Relaxed surfaces of CuPt4 (I4/m)

Miller indices refer to the conventional cell with roughly a = 6.1 Å, c = 3.9 Å. A slab's termination, or an adsorbate's site, needn't be the most stable one. Unless it was free, the lattice is the bulk crystal's, which may come from another functional.

A (100) slab (6 Cu and 24 Pt atoms), relaxed in RPBE:
30
Lattice="6.222 0 0 0 7.8951 0 0 0 23.553" pbc="T T F"
Cu 0.003 7.893 7.372
Pt 4.364 1.911 7.881
Pt 4.367 5.98 7.902
Pt 2.635 3.945 8.417
Pt 2.527 7.893 8.396
Pt 0.777 2.026 8.843
Pt 0.778 5.864 8.843
Pt 5.096 3.937 9.484
Pt 4.984 0.01 9.656
Cu 3.098 1.979 10.272
Cu 3.098 5.916 10.281
Pt 1.253 3.941 10.84
Pt 1.242 0.004 10.852
Pt 5.578 5.899 11.433
Pt 5.567 1.993 11.466
Pt 3.755 0.022 12.12
Pt 3.766 3.928 12.087
Pt 1.858 1.98 12.713
Pt 1.869 5.917 12.701
Cu 0.013 0.005 13.272
Cu 0.013 3.942 13.281
Pt 4.349 5.911 13.897
Pt 4.237 1.984 14.069
Pt 2.333 0.057 14.71
Pt 2.334 3.896 14.71
Pt 0.476 1.976 15.136
Pt 0.584 5.923 15.157
Pt 4.969 4.01 15.672
Pt 4.966 7.836 15.651
Cu 3.108 5.924 16.181

A (100) slab with S added as an adsorbate (6 Cu, 24 Pt and 1 S atoms), relaxed in RPBE with the first 19 atoms held:
31
Lattice="6.222 0 0 0 7.8951 0 0 0 23.553" pbc="T T F"
Cu 0.003 7.893 6.122
Pt 4.364 1.911 6.631
Pt 4.367 5.98 6.652
Pt 2.527 7.893 7.146
Pt 2.635 3.945 7.167
Pt 0.777 2.026 7.593
Pt 0.778 5.864 7.593
Pt 5.096 3.937 8.234
Pt 4.984 0.01 8.406
Cu 3.098 1.979 9.022
Cu 3.098 5.916 9.031
Pt 1.242 0.004 9.602
Pt 1.253 3.941 9.59
Pt 5.567 1.993 10.216
Pt 5.578 5.899 10.183
Pt 3.766 3.928 10.837
Pt 3.755 0.022 10.87
Pt 1.858 1.98 11.463
Pt 1.869 5.917 11.451
Cu 0.006 3.959 12.07
Cu 0.008 7.886 12.062
Pt 4.277 1.987 12.719
Pt 4.383 5.917 12.742
Pt 2.392 3.965 13.403
Pt 2.39 7.89 13.409
Pt 0.708 1.98 13.95
Pt 0.582 5.926 13.979
Pt 4.933 0.05 14.493
Pt 4.933 3.905 14.508
Cu 3.135 5.924 14.985
S 5.477 1.973 15.699

A (100) slab with S added as an adsorbate (6 Cu, 24 Pt and 1 S atoms), relaxed in RPBE with the first 19 atoms held:
31
Lattice="6.222 0 0 0 7.8951 0 0 0 23.553" pbc="T T F"
Cu 0.003 7.893 6.122
Pt 4.364 1.911 6.631
Pt 4.367 5.98 6.652
Pt 2.527 7.893 7.146
Pt 2.635 3.945 7.167
Pt 0.777 2.026 7.593
Pt 0.778 5.864 7.593
Pt 5.096 3.937 8.234
Pt 4.984 0.01 8.406
Cu 3.098 1.979 9.022
Cu 3.098 5.916 9.031
Pt 1.242 0.004 9.602
Pt 1.253 3.941 9.59
Pt 5.567 1.993 10.216
Pt 5.578 5.899 10.183
Pt 3.766 3.928 10.837
Pt 3.755 0.022 10.87
Pt 1.858 1.98 11.463
Pt 1.869 5.917 11.451
Cu 0.01 0 12.05
Cu 0.01 3.946 12.057
Pt 4.348 5.91 12.63
Pt 4.265 1.981 12.853
Pt 2.374 0.062 13.423
Pt 2.374 3.885 13.422
Pt 0.514 1.973 13.907
Pt 0.722 5.921 14.01
Pt 4.964 3.981 14.474
Pt 4.96 7.858 14.462
Cu 3.143 5.919 14.987
S 5.41 5.924 15.765

A (100) slab with S added as an adsorbate (6 Cu, 24 Pt and 1 S atoms), relaxed in RPBE with the first 19 atoms held:
31
Lattice="6.222 0 0 0 7.8951 0 0 0 23.553" pbc="T T F"
Cu 0.003 7.893 6.122
Pt 4.364 1.911 6.631
Pt 4.367 5.98 6.652
Pt 2.527 7.893 7.146
Pt 2.635 3.945 7.167
Pt 0.777 2.026 7.593
Pt 0.778 5.864 7.593
Pt 5.096 3.937 8.234
Pt 4.984 0.01 8.406
Cu 3.098 1.979 9.022
Cu 3.098 5.916 9.031
Pt 1.242 0.004 9.602
Pt 1.253 3.941 9.59
Pt 5.567 1.993 10.216
Pt 5.578 5.899 10.183
Pt 3.766 3.928 10.837
Pt 3.755 0.022 10.87
Pt 1.858 1.98 11.463
Pt 1.869 5.917 11.451
Cu 0.019 3.944 12.014
Cu 0.043 7.889 12.031
Pt 4.382 5.92 12.654
Pt 4.279 1.97 12.795
Pt 2.391 0.039 13.422
Pt 2.458 3.936 13.423
Pt 0.584 1.899 14.036
Pt 0.688 6.001 14.157
Pt 5.029 7.856 14.379
Pt 5.006 3.993 14.452
Cu 3.283 5.997 14.982
S 0.935 3.886 15.222
